Relaxed structures: Im-3m Na(100) on I4/mmm NbPd3(001)

8 cells of Na(100) on 9 of NbPd3(001), with [011] along [100]; the film is strained by −1.2% and −1.2% in the plane and +2.2% along its normal. The learned potential PET-MAD placed the film on the substrate, for up to three pairs of terminations. DFT then relaxed up to 6 Å on each side of the interface, with the rest of the substrate held and the rest of the film rigid, and the same atoms of each slab alone.

The interface (Na48Nb27Pd81), relaxed in r2SCAN+rVV10:
156
Lattice="11.689 0 0 0 11.689 0 0 0 35.84" pbc="T T F"
Pd 3.894 0.004 6.796
Pd 7.791 0.004 6.796
Pd 11.687 0.004 6.796
Pd 3.894 3.901 6.796
Pd 7.791 3.901 6.796
Pd 11.687 3.901 6.796
Pd 3.894 7.797 6.796
Pd 7.791 7.797 6.796
Pd 11.687 7.797 6.796
Nb 1.949 1.952 6.855
Nb 5.845 1.952 6.855
Nb 9.741 1.952 6.855
Nb 1.949 5.848 6.855
Nb 5.845 5.848 6.855
Nb 9.741 5.848 6.855
Nb 1.949 9.745 6.855
Nb 5.845 9.745 6.855
Nb 9.741 9.745 6.855
Pd 1.949 0.001 8.77
Pd 5.845 0.001 8.77
Pd 9.742 0.001 8.77
Pd 0.002 1.949 8.771
Pd 3.898 1.949 8.771
Pd 7.794 1.949 8.771
Pd 1.949 3.897 8.77
Pd 5.845 3.897 8.77
Pd 9.742 3.897 8.77
Pd 0.002 5.846 8.771
Pd 3.898 5.846 8.771
Pd 7.794 5.846 8.771
Pd 1.949 7.793 8.77
Pd 5.845 7.793 8.77
Pd 9.742 7.793 8.77
Pd 0.002 9.742 8.771
Pd 3.898 9.742 8.771
Pd 7.794 9.742 8.771
Nb 3.892 0.002 10.81
Nb 7.788 0.002 10.81
Nb 11.685 0.002 10.81
Pd 1.949 1.95 10.773
Pd 5.845 1.95 10.773
Pd 9.741 1.95 10.773
Nb 3.892 3.899 10.81
Nb 7.788 3.899 10.81
Nb 11.685 3.899 10.81
Pd 1.949 5.846 10.773
Pd 5.845 5.846 10.773
Pd 9.741 5.846 10.773
Nb 3.892 7.795 10.81
Nb 7.788 7.795 10.81
Nb 11.685 7.795 10.81
Pd 1.949 9.742 10.773
Pd 5.845 9.742 10.773
Pd 9.741 9.742 10.773
Pd 1.957 0 12.755
Pd 5.84 0.001 12.757
Pd 3.896 1.948 12.758
Pd 7.787 1.947 12.752
Pd 0.002 1.953 12.753
Pd 1.944 3.901 12.754
Pd 5.836 3.898 12.754
Pd 9.741 3.902 12.752
Pd -0.001 5.849 12.757
Pd 3.887 5.851 12.758
Pd 7.792 5.853 12.754
Pd 1.945 7.792 12.762
Pd 5.838 7.802 12.758
Pd 9.741 7.793 12.758
Pd 0 9.732 12.755
Pd 3.897 9.744 12.762
Pd 7.788 9.744 12.754
Pd 9.736 11.687 12.753
Pd 7.785 3.904 14.741
Pd 0.011 11.678 14.723
Pd 3.916 0.004 14.787
Nb 1.957 1.945 14.811
Nb 5.843 1.947 14.827
Nb 9.743 1.946 14.786
Pd 0.002 3.912 14.771
Pd 3.877 3.901 14.761
Nb 1.935 5.844 14.847
Nb 9.742 5.846 14.827
Nb 5.831 5.858 14.78
Pd 3.889 7.8 14.771
Pd 7.788 7.811 14.761
Pd 11.685 7.773 14.787
Nb 1.946 9.743 14.819
Nb 9.744 9.732 14.811
Nb 5.845 9.753 14.847
Pd 7.777 11.686 14.771
Pd 0.004 1.92 16.615
Pd 7.807 1.971 16.64
Pd 5.837 3.936 16.63
Pd 9.718 3.881 16.64
Pd 7.753 5.852 16.63
Pd 9.769 11.685 16.616
Pd 1.937 0.003 16.654
Pd 5.862 0.02 16.737
Pd 3.906 1.971 16.683
Pd 1.941 3.873 16.688
Pd 3.901 5.848 16.667
Pd 11.669 5.827 16.737
Pd 1.95 7.801 16.688
Pd 5.841 7.787 16.667
Pd 9.718 7.783 16.683
Pd 3.888 9.739 16.688
Pd 7.816 9.748 16.688
Pd 11.686 9.752 16.654
Na 2.129 5.792 18.849
Na 5.896 9.559 18.849
Na 3.683 0.064 18.864
Na 8.29 0.205 18.901
Na 6.129 2.467 18.906
Na 11.479 3.394 18.903
Na 9.225 5.562 18.905
Na 11.625 8.009 18.864
Na 5.757 5.932 19.04
Na 0.074 11.614 19.017
Na 2.987 2.962 19.39
Na 2.956 8.732 19.381
Na 8.724 8.697 19.395
Na 8.808 2.879 21.119
Na 6.021 0.182 21.505
Na 11.51 5.664 21.502
Na 5.686 8.596 22.45
Na 0.419 2.448 22.469
Na 5.486 3.377 22.488
Na 3.09 6.012 22.451
Na 8.32 6.194 22.496
Na 0.198 8.922 22.457
Na 9.24 11.268 22.466
Na 2.761 11.485 22.453
Na 2.935 2.909 25.016
Na 8.779 2.909 25.016
Na 0.013 5.831 25.016
Na 5.857 5.831 25.016
Na 2.935 8.753 25.016
Na 8.779 8.753 25.016
Na 0.013 11.675 25.016
Na 5.857 11.675 25.016
Na 0.004 2.898 27.138
Na 5.849 2.898 27.138
Na 2.926 5.82 27.138
Na 8.771 5.82 27.138
Na 0.004 8.742 27.138
Na 5.849 8.742 27.138
Na 2.926 11.665 27.138
Na 8.771 11.665 27.138
Na 2.928 2.901 29.292
Na 8.772 2.901 29.292
Na 0.006 5.823 29.292
Na 5.85 5.823 29.292
Na 2.928 8.746 29.292
Na 8.772 8.746 29.292
Na 0.006 11.668 29.292
Na 5.85 11.668 29.292

The strained slab of Im-3m Na(100) alone (Na48), relaxed in r2SCAN+rVV10:
48
Lattice="11.689 0 0 0 11.689 0 0 0 24" pbc="T T F"
Na 0.016 2.907 6.423
Na 5.857 2.91 6.427
Na 2.933 5.829 6.424
Na 8.785 5.825 6.427
Na 0.01 8.75 6.424
Na 5.862 8.748 6.418
Na 2.941 11.673 6.416
Na 8.775 11.677 6.424
Na 5.856 5.834 8.648
Na 2.937 8.756 8.649
Na 0.017 11.676 8.647
Na 2.934 2.904 8.651
Na 8.78 2.906 8.651
Na 0.013 5.828 8.656
Na 8.78 8.754 8.65
Na 5.851 11.673 8.653
Na 0.009 2.91 10.84
Na 5.858 2.912 10.837
Na 2.935 5.831 10.838
Na 8.775 5.832 10.839
Na 0.01 8.752 10.838
Na 5.858 8.751 10.843
Na 2.93 11.675 10.845
Na 8.78 11.675 10.838
Na 2.933 2.91 13.081
Na 8.778 2.91 13.081
Na 0.011 5.832 13.081
Na 5.856 5.832 13.081
Na 2.933 8.755 13.081
Na 8.778 8.755 13.081
Na 0.011 11.677 13.081
Na 5.856 11.677 13.081
Na 0.003 2.9 15.203
Na 5.847 2.9 15.203
Na 2.925 5.822 15.203
Na 8.769 5.822 15.203
Na 0.003 8.744 15.203
Na 5.847 8.744 15.203
Na 2.925 11.666 15.203
Na 8.769 11.666 15.203
Na 2.926 2.903 17.358
Na 8.771 2.903 17.358
Na 0.004 5.825 17.358
Na 5.849 5.825 17.358
Na 2.926 8.747 17.358
Na 8.771 8.747 17.358
Na 0.004 11.669 17.358
Na 5.849 11.669 17.358

The interface (Na48Nb27Pd81), relaxed in r2SCAN+rVV10:
156
Lattice="11.689 0 0 0 11.689 0 0 0 35.84" pbc="T T F"
Pd 1.95 0.003 6.631
Pd 5.846 0.003 6.631
Pd 9.743 0.003 6.631
Pd 0.002 1.951 6.631
Pd 3.898 1.951 6.631
Pd 7.794 1.951 6.631
Pd 1.95 3.899 6.631
Pd 5.846 3.899 6.631
Pd 9.743 3.899 6.631
Pd 0.002 5.847 6.631
Pd 3.898 5.847 6.631
Pd 7.794 5.847 6.631
Pd 1.95 7.795 6.631
Pd 5.846 7.795 6.631
Pd 9.743 7.795 6.631
Pd 0.002 9.743 6.631
Pd 3.898 9.743 6.631
Pd 7.794 9.743 6.631
Nb 0.003 0.004 8.479
Nb 3.899 0.004 8.479
Nb 7.796 0.004 8.479
Pd 1.947 1.95 8.499
Pd 5.843 1.95 8.499
Pd 9.739 1.95 8.499
Nb 0.003 3.9 8.479
Nb 3.899 3.9 8.479
Nb 7.796 3.9 8.479
Pd 1.947 5.847 8.499
Pd 5.843 5.847 8.499
Pd 9.739 5.847 8.499
Nb 0.003 7.796 8.479
Nb 3.899 7.796 8.479
Nb 7.796 7.796 8.479
Pd 1.947 9.743 8.499
Pd 5.843 9.743 8.499
Pd 9.739 9.743 8.499
Pd 1.95 0 10.506
Pd 5.846 0 10.506
Pd 9.742 0 10.506
Pd 0.002 1.949 10.507
Pd 3.898 1.949 10.507
Pd 7.795 1.949 10.507
Pd 1.95 3.897 10.506
Pd 5.846 3.897 10.506
Pd 9.742 3.897 10.506
Pd 0.002 5.845 10.507
Pd 3.898 5.845 10.507
Pd 7.795 5.845 10.507
Pd 1.95 7.793 10.506
Pd 5.846 7.793 10.506
Pd 9.742 7.793 10.506
Pd 0.002 9.741 10.507
Pd 3.898 9.741 10.507
Pd 7.795 9.741 10.507
Nb 9.744 1.948 12.449
Nb 9.743 9.745 12.45
Pd 0.015 0.004 12.502
Pd 3.889 0 12.513
Nb 1.957 1.947 12.47
Nb 5.832 1.949 12.456
Pd 0.015 3.892 12.502
Pd 3.889 3.896 12.513
Pd 7.783 3.899 12.494
Nb 1.952 5.843 12.462
Nb 5.845 5.849 12.46
Nb 9.744 5.841 12.45
Pd 0.016 7.793 12.499
Pd 3.901 7.793 12.509
Pd 7.787 7.793 12.495
Nb 1.954 9.742 12.462
Nb 5.845 9.735 12.459
Pd 7.783 11.686 12.494
Pd 9.737 0.006 14.48
Pd 0.013 1.946 14.519
Pd 7.766 1.948 14.479
Pd 5.838 3.904 14.518
Pd 9.738 3.887 14.478
Pd 0.017 5.838 14.504
Pd 7.793 5.845 14.501
Pd 3.898 5.853 14.531
Pd 1.952 7.792 14.532
Pd 5.86 7.792 14.532
Pd 9.746 7.793 14.469
Pd 0.017 9.747 14.503
Pd 3.9 9.73 14.532
Pd 7.793 9.739 14.503
Pd 5.839 11.681 14.515
Pd 3.885 1.948 14.555
Pd 1.948 3.894 14.555
Pd 1.95 11.687 14.556
Nb 7.766 0.018 16.378
Nb 11.652 0.008 16.394
Nb 3.901 3.939 16.396
Nb 7.771 3.875 16.379
Nb 11.649 3.878 16.394
Nb 3.927 7.789 16.392
Nb 7.896 7.789 16.418
Nb 11.673 7.799 16.372
Nb 3.913 11.647 16.395
Pd 9.674 1.945 16.512
Pd 9.759 5.822 16.506
Pd 9.759 9.762 16.515
Pd 5.836 1.951 16.608
Pd 5.898 5.866 16.632
Pd 5.899 9.716 16.635
Pd 1.941 1.941 16.705
Pd 1.931 5.87 16.663
Pd 1.94 9.71 16.664
Na 4.283 1.94 19.099
Na 10.886 1.922 19.067
Na 1.904 4 19.08
Na 8.369 5.507 19.062
Na 11.299 6.053 19.087
Na 5.973 7.782 19.07
Na 11.286 9.524 19.148
Na 8.354 10.052 19.068
Na 1.917 11.532 19.074
Na 7.625 1.927 19.247
Na 2.434 7.744 19.279
Na 5.162 4.912 19.379
Na 5.127 10.629 19.391
Na 8.711 7.71 21.598
Na 1.616 1.845 21.803
Na 10.591 3.997 21.821
Na 10.451 11.672 21.943
Na 7.297 4.461 22.358
Na 2.76 5.008 22.41
Na 0.189 7.655 22.437
Na 2.707 10.275 22.408
Na 7.239 10.754 22.381
Na 5.059 1.754 22.542
Na 5.172 7.617 22.532
Na 2.357 1.709 25.121
Na 8.201 1.709 25.121
Na 5.279 4.631 25.121
Na 11.123 4.631 25.121
Na 2.357 7.553 25.121
Na 8.201 7.553 25.121
Na 5.279 10.476 25.121
Na 11.123 10.476 25.121
Na 5.27 1.698 27.244
Na 11.115 1.698 27.244
Na 2.348 4.62 27.244
Na 8.193 4.62 27.244
Na 5.27 7.543 27.244
Na 11.115 7.543 27.244
Na 2.348 10.465 27.244
Na 8.193 10.465 27.244
Na 2.35 1.701 29.398
Na 8.194 1.701 29.398
Na 5.272 4.623 29.398
Na 11.116 4.623 29.398
Na 2.35 7.546 29.398
Na 8.194 7.546 29.398
Na 5.272 10.468 29.398
Na 11.116 10.468 29.398
